Relaxed structures: Fm-3m Ag(111) on C2/c Nb2O5(100)

4 cells of Ag(111) on 1 of Nb2O5(100), with [1-21] along [010]; the film is strained by −2.6% and −4.0% in the plane and +2.8% along its normal. The learned potential PET-MAD placed the film on the substrate, for up to three pairs of terminations. DFT then relaxed up to 6 Å on each side of the interface, with the rest of the substrate held and the rest of the film rigid, and the same atoms of each slab alone.

The interface (Ag20Nb12O30), relaxed in r2SCAN+rVV10:
62
Lattice="4.868 0 0 0 5.5447 0 0 0 43.2" pbc="T T F"
O 4.728 2.349 6.821
O 0.142 5.122 6.825
Nb 3.782 0.767 7.623
O 2.331 2.125 7.607
Nb 1.077 3.539 7.622
O 2.537 4.896 7.604
O 4.353 0.87 9.413
O 0.513 3.641 9.414
O 2.714 2.777 10.75
O 2.152 0.005 10.75
Nb 3.685 1.32 11.151
Nb 1.184 4.093 11.151
O 0.352 2.2 11.957
O 4.516 4.972 11.957
O 2.786 1.142 13.049
O 2.082 3.915 13.049
Nb 1.259 2.033 13.864
Nb 3.609 4.805 13.864
O 0.276 0.571 14.246
O 4.592 3.344 14.246
O 1.948 2.5 15.586
O 2.92 5.272 15.586
O 4.592 1.657 16.925
O 0.276 4.429 16.925
Nb 3.609 0.195 17.307
Nb 1.259 2.967 17.307
O 2.082 1.086 18.123
O 2.786 3.858 18.123
O 4.518 0.035 19.223
O 0.351 2.807 19.224
Nb 1.187 0.924 20.01
Nb 3.681 3.696 20.01
O 2.711 2.234 20.43
O 2.157 5.006 20.43
O 0.503 1.375 21.767
O 4.366 4.148 21.767
O 2.591 0.246 23.498
Nb 1.109 1.514 23.528
O 2.278 3.019 23.496
Nb 3.761 4.286 23.527
O 4.684 2.689 24.34
O 0.185 5.462 24.34
Ag 0.008 2.683 26.707
Ag 0.005 5.455 26.708
Ag 2.433 1.291 26.756
Ag 2.443 4.063 26.755
Ag 4.066 1.295 29.118
Ag 1.617 2.68 29.129
Ag 4.066 4.068 29.114
Ag 1.619 5.452 29.136
Ag 0.802 1.295 31.535
Ag 3.236 2.681 31.535
Ag 0.802 4.067 31.535
Ag 3.236 5.453 31.535
Ag 2.416 1.292 33.944
Ag 4.85 2.678 33.944
Ag 2.416 4.064 33.944
Ag 4.85 5.45 33.944
Ag 4.03 1.292 36.382
Ag 1.596 2.679 36.382
Ag 4.03 4.065 36.382
Ag 1.596 5.451 36.382

The strained slab of Fm-3m Ag(111) alone (Ag20), relaxed in r2SCAN+rVV10:
20
Lattice="4.868 0 0 0 5.5447 0 0 0 23.04" pbc="T T F"
Ag 2.43 1.297 6.71
Ag 4.864 2.683 6.708
Ag 2.43 4.069 6.709
Ag 4.864 5.455 6.71
Ag 4.044 1.297 9.12
Ag 1.61 2.683 9.119
Ag 4.044 4.069 9.119
Ag 1.61 5.455 9.12
Ag 0.788 1.298 11.521
Ag 3.222 2.684 11.521
Ag 0.788 4.07 11.521
Ag 3.222 5.456 11.521
Ag 2.403 1.295 13.931
Ag 4.837 2.681 13.931
Ag 2.403 4.067 13.931
Ag 4.837 5.453 13.931
Ag 4.017 1.296 16.368
Ag 1.583 2.682 16.368
Ag 4.017 4.068 16.368
Ag 1.583 5.454 16.368
